Relaxed surfaces of WCa4Y2O8F4 (P-1)

Miller indices refer to the conventional cell with roughly a = 6.4 Å, b = 6.4 Å, c = 6.4 Å, alpha = 98.5°, beta = 98.3°, gamma = 98.5°. A slab's termination, or an adsorbate's site, needn't be the most stable one. Unless it was free, the lattice is the bulk crystal's, which may come from another functional.

A (111) slab (16 Ca, 16 F, 32 O, 4 W and 8 Y atoms), relaxed in r2SCAN+rVV10:
76
Lattice="9.5735 0 0 -4.7053 8.5697 0 0 0 26.811" pbc="T T F"
O -1.163 4.566 7.731
O 1.645 5.356 7.752
O -0.39 7.349 7.795
F 1.229 1.653 8.006
O 5.477 6.695 8.023
F 7.709 0.295 8.164
W 0.014 5.723 8.603
Ca -2.515 8.128 8.554
Ca -0.741 2.371 8.675
Y 3.388 6.655 8.664
Y 6.322 4.923 8.842
Ca 5.562 0.473 8.905
F 6.574 2.644 8.947
Ca 2.431 3.404 8.933
F 3.505 1.325 9.313
O 4.125 4.748 9.378
O 0.445 4.172 9.793
O -1.611 6.11 9.758
O 1.211 6.901 9.808
O -0.515 1.574 10.825
O 3.811 7.357 10.763
O -3.092 8.338 10.808
O 5.506 0.937 11.117
F 6.176 4.428 11.117
F 2.848 3.107 11.277
Ca 4.128 5.117 11.713
Y 3.384 0.952 11.76
Ca 7.045 2.33 11.786
W -4.695 8.569 11.835
Y 1.51 7.58 11.881
Ca 0.719 3.44 11.969
Ca -2.155 6.232 11.962
F 2.014 5.427 12.411
O -0.604 7.649 12.539
F -1.311 4.132 12.562
O 7.951 0.298 12.833
O 1.093 1.173 12.936
O 5.347 7.017 12.864
O 3.745 1.66 13.875
O 4.358 4.385 13.947
O 6.46 2.534 13.978
F 1.443 7.27 14.249
O 0.736 3.753 14.272
F -1.882 5.975 14.4
Ca 2.288 5.17 14.849
Ca -0.587 7.962 14.842
Y -1.377 3.822 14.93
Ca 7.366 0.503 15.025
W 4.827 2.833 14.976
Y 1.453 1.88 15.051
Ca 5.578 6.285 15.098
F -2.716 8.295 15.534
O -0.668 1.895 15.694
F 3.53 6.974 15.694
O 5.352 1.259 15.986
O 3.224 3.064 16.003
O 5.894 4.045 16.048
O -1.079 4.501 17.003
O -0.313 7.23 17.018
O 1.743 5.292 17.053
O 5.581 6.654 17.433
F 1.332 1.507 17.498
F 7.837 0.188 17.864
Ca -0.724 2.359 17.906
Ca -2.299 7.998 17.878
Y 3.384 6.479 17.969
Ca 5.578 0.461 18.136
Y 6.318 4.747 18.147
W 0.118 5.679 18.208
Ca 2.647 3.274 18.257
F 6.702 2.537 18.647
F 3.608 1.179 18.805
O 4.229 4.707 18.788
O 0.522 4.053 19.016
O -1.513 6.046 19.059
O 1.295 6.836 19.08

A (001) slab (8 Ca, 8 F, 16 O, 2 W and 4 Y atoms), relaxed in r2SCAN+rVV10:
38
Lattice="6.3388 0 0 0.8139 6.3631 0 0 0 26.9998" pbc="T T F"
F 6.254 3.244 7.668
F 3.898 4.907 7.749
Ca 1.799 4.198 8.046
O 0.575 0.025 8.555
Ca 2.812 0.525 8.696
O 3.066 2.649 9.068
Y 5.033 3.689 9.459
O 5.305 5.996 9.905
O 1.027 4.431 10.241
W 6.319 0.029 10.344
O 6.073 1.919 10.462
O 1.843 0.402 10.828
Y 2.135 2.701 11.094
O 4.034 3.717 11.419
Ca 4.29 5.773 12.152
O 6.614 6.276 12.199
Ca 5.314 2.285 12.764
F 3.205 1.608 12.922
F 1.04 3.178 13.022
F 5.107 4.362 13.978
F 2.942 5.932 14.078
Ca 0.833 5.255 14.236
O 5.871 1.264 14.801
Ca 1.857 1.767 14.848
O 2.113 3.823 15.58
Y 4.012 4.839 15.905
O 3.49 0.775 16.172
O 6.413 5.621 16.538
W 5.353 1.148 16.656
O 5.12 3.109 16.759
O 0.842 1.544 17.095
Y 1.114 3.851 17.541
O 3.081 4.891 17.932
Ca 2.521 0.652 18.304
O 4.758 1.152 18.444
Ca 4.348 3.342 18.954
F 2.249 2.633 19.251
F 6.232 4.296 19.332

A (02-1) slab (16 Ca, 16 F, 32 O, 4 W and 8 Y atoms), relaxed in r2SCAN+rVV10:
76
Lattice="6.3388 0 0 2.8256 13.3072 0 0 0 26.7122" pbc="T T F"
F 3.934 3.679 7.801
O 3.975 7.534 7.819
O 7.154 5.845 7.853
F 7.041 9.323 8.094
O 0.452 1.641 8.284
Y 2.951 5.742 8.43
O 4.478 0.318 8.515
Ca 6.112 4.015 8.66
Y 5.921 7.364 8.744
Ca 6.292 11.439 8.717
O 8.773 11.554 8.726
Ca 2.795 1.897 8.754
Ca 2.793 9.157 8.845
W 6.23 0.056 9.049
O 4.627 12.99 9.298
F 4.854 9.701 9.42
F 1.928 3.945 9.6
O 4.885 5.635 9.622
O 2.161 7.137 10.008
O 6.045 0.262 10.85
O 3.171 1.875 10.95
F 6.084 3.441 11.047
F 6.098 11.358 10.964
O 6.316 7.912 11.241
O 2.307 9.432 11.327
Y 2.169 0.107 11.606
Ca 4.671 9.454 11.686
Ca 5.247 5.719 11.758
W 1.771 7.599 11.767
Ca 1.84 3.576 11.932
Ca 8.037 11.556 11.952
Y 5.017 1.841 12.231
O 1.254 5.84 12.314
O 3.666 7.328 12.286
F 3.86 11.654 12.527
F 3.944 3.875 12.625
O 6.804 13.299 12.823
O 1.031 1.46 12.998
O 7.942 8.07 13.714
O 4.994 9.538 13.889
F 5.029 5.654 14.088
F 7.938 11.183 14.185
O 5.306 2.202 14.426
O 1.379 3.689 14.398
Y 3.955 7.688 14.481
Ca 7.132 5.953 14.781
Ca 3.761 11.28 14.76
W 0.862 1.931 14.945
Ca 4.302 0.075 15.026
Ca 3.726 3.81 14.954
Y 6.803 9.423 15.106
O 0.327 0.098 15.385
O 2.656 1.618 15.471
F 2.889 6.089 15.666
F 5.7 11.478 15.748
O 5.802 7.654 15.762
O 2.928 9.267 15.862
O 6.811 2.393 16.704
O 4.087 3.894 17.09
F 7.044 5.585 17.112
F 6.944 13.135 17.292
O 7.171 9.847 17.414
W 2.743 9.474 17.664
Ca 6.18 0.372 17.868
Y 3.051 2.166 17.968
Ca 6.178 7.633 17.958
O 3.025 11.282 17.986
Ca 5.506 11.397 17.995
Ca 2.86 5.514 18.052
O 4.495 9.212 18.197
Y 6.021 3.788 18.282
O 2.182 7.888 18.428
F 1.932 0.206 18.618
O 4.997 1.995 18.893
O 1.818 3.685 18.859
F 5.038 5.85 18.912

A (2-10) slab (16 Ca, 16 F, 32 O, 4 W and 8 Y atoms), relaxed in r2SCAN+rVV10:
76
Lattice="6.5306 0 0 -3.0189 13.2302 0 0 0 26.3463" pbc="T T F"
F 4.574 0.046 7.703
F 1.141 9.179 7.849
O -1.765 11.289 7.759
O 1.074 1.746 8.005
O 0.769 5.852 8.266
O -1.455 7.353 8.273
Ca 2.61 11.193 8.358
Ca -0.731 13.154 8.37
Ca 2.591 7.509 8.512
Ca 1.891 3.702 8.594
Y -0.955 9.613 8.723
Y 5.772 1.541 8.926
O 3.744 5.256 8.926
W -0.934 5.716 8.985
O -0.53 3.842 9.227
F 3.565 2.025 9.304
O 3.439 9.396 9.434
F 0.473 11.425 9.455
O 3.279 12.798 9.894
O -0.772 6.035 10.747
F 2.166 7.434 10.734
F 2.004 3.69 10.872
O -0.786 9.393 10.927
O 6.026 1.82 11.217
O 1.849 0.367 11.388
Ca 3.338 5.609 11.457
Ca 3.576 1.883 11.578
Y 3.672 9.238 11.573
Ca -0.027 11.425 11.649
W -2.965 13.163 11.724
Y -0.097 3.92 11.752
Ca 0.178 7.741 12.003
O 1.656 12.973 12.094
O -2.497 11.394 12.153
O 4.375 3.951 12.436
F 1.582 9.604 12.42
F 1.288 5.718 12.526
O 4.295 7.32 12.704
O 0.238 0.312 13.643
F 3.245 1.915 13.82
O 0.158 3.681 13.911
F -0.068 11.259 13.926
O 4.011 9.468 14.194
O -0.142 7.889 14.252
Ca 1.336 13.121 14.344
Y 4.63 3.712 14.594
W 4.479 7.7 14.623
Ca 1.541 9.437 14.698
Ca 0.957 5.749 14.769
Y -2.158 11.624 14.773
Ca 1.195 2.023 14.889
O 2.684 7.266 14.959
O 5.037 5.813 15.129
O 2.3 11.469 15.419
F 2.529 3.942 15.474
F 2.367 0.199 15.612
O 5.305 1.598 15.599
O -1.765 8.065 16.453
F 1.041 9.438 16.891
O -1.925 11.466 16.912
F 0.968 5.608 17.043
O 5.063 3.791 17.119
W 5.467 1.917 17.361
O 0.789 2.376 17.42
Y -1.239 6.092 17.42
Y 2.47 11.249 17.624
Ca 1.942 0.123 17.834
Ca 2.642 3.931 17.753
Ca 2.245 7.709 17.976
Ca -1.096 9.67 17.988
O 5.988 0.279 18.074
O 3.764 1.78 18.08
O 3.459 5.886 18.341
F 0.373 11.683 18.497
F -0.041 7.586 18.643
O 3.279 9.573 18.587
